Relaxed point defects in Ag3PS4 (Pmn21)

Each is one defect in a periodic cell, named by the atoms that it adds and removes. Nearby atoms may have rearranged, and its site needn't be the most stable one. Unless it was free, the lattice is the bulk crystal's, which may come from another functional.

One interstitial Co atom (Ag18CoP6S24, charge +2, atomic moments summing to 2.8 μB), relaxed in HSE06:
49
Lattice="0 6.9021 -6.5184 7.6401 0 -6.5184 -7.6401 -6.9021 -6.5184" pbc="T T T"
P -0.034 -1.467 -16.405
S 0.374 0.488 -15.948
S -1.779 -2.261 -15.777
Ag 5.464 4.732 -13.453
Ag -2.064 -2.212 -13.252
Ag 1.979 -1.883 -13.323
P -3.747 1.372 -13.235
P 3.832 1.375 -13.22
Ag 0.058 1.158 -12.872
S -2.131 2.414 -12.597
S 2.193 2.436 -12.6
S -2.167 -4.585 -12.426
S 3.839 -0.49 -12.392
S -3.866 -0.468 -12.258
S -0.072 -1.229 -12
Co -5.978 0.214 -11.456
Ag 2.479 -4.178 -10.179
Ag 1.668 2.026 -10.158
Ag 5.86 2.132 -10.103
Ag -1.805 2.189 -10.107
P -0.032 -1.238 -9.951
Ag -1.531 -4.881 -9.926
Ag 3.633 5.901 -9.862
Ag 3.849 -0.69 -9.834
Ag -3.889 -1.285 -9.374
S -1.612 -2.39 -9.321
S 1.719 -2.06 -9.251
S 1.582 4.51 -9.331
S -6.07 -2.546 -9.181
S -0.123 0.62 -9.129
S -3.686 -5.608 -8.728
S -3.803 1.202 -8.75
S 3.788 1.549 -8.67
Ag 2.366 4.701 -6.975
Ag -2.067 -1.998 -6.886
Ag 2.077 -1.985 -6.76
Ag 6.935 0.47 -6.757
Ag 0.009 0.99 -6.561
P 3.8 1.38 -6.64
S -5.542 -4.683 -6.079
S -2.123 2.362 -6.072
S 2.123 2.34 -5.973
S 3.898 -0.521 -5.88
S -0.019 -1.319 -5.484
S 0.141 5.357 -5.442
P -0.056 -1.324 -3.454
Ag 1.86 1.933 -3.532
S -1.782 -2.261 -2.874
S -0.034 0.553 -2.637

One interstitial Co atom (Ag18CoP6S24, charge +1, atomic moments summing to 1.9 μB), loosely relaxed in HSE06:
49
Lattice="0 6.9021 -6.5184 7.6401 0 -6.5184 -7.6401 -6.9021 -6.5184" pbc="T T T"
Ag 1.853 2.106 -16.566
P -0.032 -1.335 -16.542
S -0.007 0.552 -15.765
Ag -2.228 -2.136 -13.471
Ag -0.733 0.506 -13.378
Ag 5.533 4.909 -13.427
P -3.888 1.345 -13.206
P 3.966 1.439 -13.241
Ag -0.045 -5.948 -13.091
S -2.123 -4.531 -12.594
S -2.216 2.345 -12.562
S 2.213 2.276 -12.562
S -3.792 -0.518 -12.366
S 3.895 -0.451 -12.376
Co 1.665 0.02 -12.078
S 0.042 -1.473 -11.912
Ag -1.825 -4.807 -10.109
Ag -1.648 2.12 -10.118
Ag 5.947 2.122 -10.144
Ag 1.761 2.091 -10.043
P -0.063 -1.365 -9.839
Ag -3.937 -0.989 -9.733
Ag 3.677 -1.029 -9.659
Ag 3.732 5.917 -9.734
S -6.024 -2.388 -9.389
S -1.74 4.578 -9.371
S 5.915 4.594 -9.401
S -1.769 -2.328 -9.293
S 1.609 4.553 -9.329
S 1.582 -2.391 -9.169
S -0.006 0.532 -9.113
S 3.875 1.357 -8.751
S -3.889 -5.537 -8.722
S -3.721 1.371 -8.747
Ag -5.316 -2.226 -7.002
Ag 2.137 4.884 -6.891
Ag -2.1 -2.138 -6.812
Ag 2.085 -2.033 -6.723
P 3.844 1.364 -6.714
Ag 0.095 1.02 -6.476
S -2.02 2.433 -6.109
S 2.192 2.409 -6.095
S -5.558 -4.577 -6.027
S 3.855 -0.479 -5.849
S -0.04 -1.322 -5.493
S 0.009 5.532 -5.533
Ag 1.681 2.019 -3.678
P -0.058 -1.329 -3.454
S -0.034 0.533 -2.631

One interstitial Co atom (Ag18CoP6S24, atomic moments summing to 1.1 μB), relaxed in HSE06:
49
Lattice="0 6.9021 -6.5184 7.6401 0 -6.5184 -7.6401 -6.9021 -6.5184" pbc="T T T"
Ag 1.874 2.166 -16.62
P -0.028 -1.37 -16.511
S -1.689 -2.307 -15.763
S 0.052 0.537 -15.783
Ag 5.43 4.772 -13.392
Ag -1.742 -1.885 -13.262
Ag -0.248 0.935 -13.316
P -3.859 1.249 -13.194
P 3.688 1.312 -13.184
Ag -0.115 -5.938 -13.006
S -2.192 -4.477 -12.636
S 1.844 2.431 -12.629
S -3.825 -0.643 -12.443
S -2.21 2.196 -12.42
S 5.269 2.393 -12.442
Co 2.23 0.226 -12.24
S 0.356 -1.226 -11.9
Ag -1.706 -4.857 -10.197
Ag 1.635 2.115 -10.137
Ag 5.829 2.102 -9.99
P 0.07 -1.299 -9.865
Ag 3.763 -1.012 -9.944
Ag -1.659 2.071 -9.945
Ag -3.901 -0.938 -9.8
Ag 3.776 5.921 -9.752
S -1.668 -2.32 -9.488
S -5.994 -2.405 -9.409
S -1.712 4.55 -9.301
S 1.635 4.579 -9.322
S 1.678 -2.349 -9.151
S 0.019 0.52 -8.966
S -3.782 -5.532 -8.713
S 3.728 1.304 -8.738
S -3.8 1.363 -8.704
Ag -5.167 -2.277 -7.061
Ag -1.825 -2.507 -7.022
Ag 1.975 4.815 -6.843
Ag 2.019 -1.887 -6.703
P 3.78 1.373 -6.707
Ag -0.161 1.164 -6.31
S -5.543 -4.647 -6.073
S 2.107 2.363 -6.037
S -3.487 -0.84 -5.932
S 3.865 -0.465 -5.825
S -0.099 -1.251 -5.451
S -0.108 5.504 -5.506
Ag 1.73 1.959 -3.583
P -0.058 -1.328 -3.418
S -0.059 0.531 -2.57

One interstitial Co atom (Ag18CoP6S24, charge -1, atomic moments summing to 1.9 μB), relaxed in HSE06:
49
Lattice="0 6.9021 -6.5184 7.6401 0 -6.5184 -7.6401 -6.9021 -6.5184" pbc="T T T"
P 0.025 -1.308 -16.561
S 0.032 0.608 -15.891
S -1.517 -2.386 -15.732
Ag 5.376 4.835 -13.537
Ag -0.095 0.824 -13.358
Ag -1.716 -1.997 -13.252
P -3.811 1.173 -13.31
P 3.814 1.283 -13.302
Ag -0.182 -6.096 -13.156
S -2.144 2.188 -12.714
S 2.037 2.234 -12.583
S -2.096 -4.502 -12.493
S -3.775 -0.698 -12.49
S 5.372 2.46 -12.54
Co 2.403 -0.096 -12.127
S 0.195 -1.234 -11.74
Ag 1.834 -4.573 -10.36
Ag -1.728 2.129 -10.249
Ag 1.798 1.958 -10.105
Ag 5.908 2.046 -10.149
Ag -5.762 -4.797 -10.031
Ag -3.914 -0.346 -9.953
Ag -1.843 -4.492 -9.943
P -0.184 -1.23 -9.727
Ag 3.934 5.651 -9.734
S -5.837 -2.219 -9.579
Ag 3.348 -0.86 -9.517
S -1.608 4.59 -9.373
S 1.713 4.517 -9.345
S -2.002 -2.025 -9.227
S -0.084 0.665 -8.985
S 1.232 -2.467 -8.928
S -3.742 -5.767 -8.834
S -3.846 1.871 -8.794
S 3.892 1.383 -8.643
Ag -5.267 -2.25 -7.266
Ag 1.971 4.803 -6.866
Ag 2.26 -2.068 -6.666
Ag -2.104 -1.892 -6.703
P 3.851 1.414 -6.599
Ag -0.176 1.061 -6.427
S -5.568 -4.822 -6.305
S 2.142 2.355 -6.006
S 3.931 -0.45 -5.766
S 0.082 -1.297 -5.486
S -0.127 5.435 -5.545
S -4.047 -1.947 -5.202
P 0.045 -1.331 -3.451
S 0.053 0.555 -2.655

One interstitial Co atom (Ag18CoP6S24, charge +3), relaxed in HSE06:
49
Lattice="0 6.9021 -6.5184 7.6401 0 -6.5184 -7.6401 -6.9021 -6.5184" pbc="T T T"
P -0.149 -1.412 -16.446
S 0.251 0.522 -15.967
S -1.772 -2.361 -15.803
Ag 1.938 -1.491 -13.617
Ag 5.414 4.763 -13.536
Ag -1.908 -2.298 -13.291
P 3.794 1.428 -13.233
P -3.888 1.101 -13.089
Ag -0.063 1.193 -12.766
S 2.129 2.439 -12.603
S 3.863 -0.452 -12.454
S -2.367 2.307 -12.499
S -2.23 -4.582 -12.343
S -3.891 -0.785 -12.158
S -0.004 -1.242 -12.016
Co -5.748 -0.234 -10.94
Ag 2.306 -4.052 -10.242
Ag 1.631 2.014 -10.161
Ag 5.859 1.97 -10.186
Ag -1.73 2.242 -10.065
Ag -5.723 -4.726 -9.974
P 0.109 -1.261 -9.96
Ag 3.648 5.818 -9.966
Ag -1.834 -5.02 -9.869
Ag 3.985 -0.452 -9.924
S -5.9 -2.145 -9.474
Ag -3.099 -0.825 -9.488
S 1.579 4.506 -9.37
S -1.364 -2.519 -9.251
S 1.918 -1.907 -9.289
S -0.121 0.59 -9.133
S -3.886 1.374 -8.78
S -3.876 -5.805 -8.586
S 3.774 1.698 -8.644
Ag 2.219 4.556 -6.997
Ag 6.917 0.603 -6.852
Ag -2.094 -2.117 -6.845
Ag 2.052 -2.006 -6.777
Ag -0.078 0.967 -6.58
P 3.766 1.393 -6.626
S -2.156 2.416 -6.103
S 3.9 -0.531 -5.927
S 2.047 2.255 -5.939
S -5.755 -5.322 -5.753
S -0.034 -1.335 -5.526
S 0.21 5.578 -5.447
P -0.031 -1.301 -3.493
S -1.777 -2.201 -2.921
S 0.039 0.587 -2.686
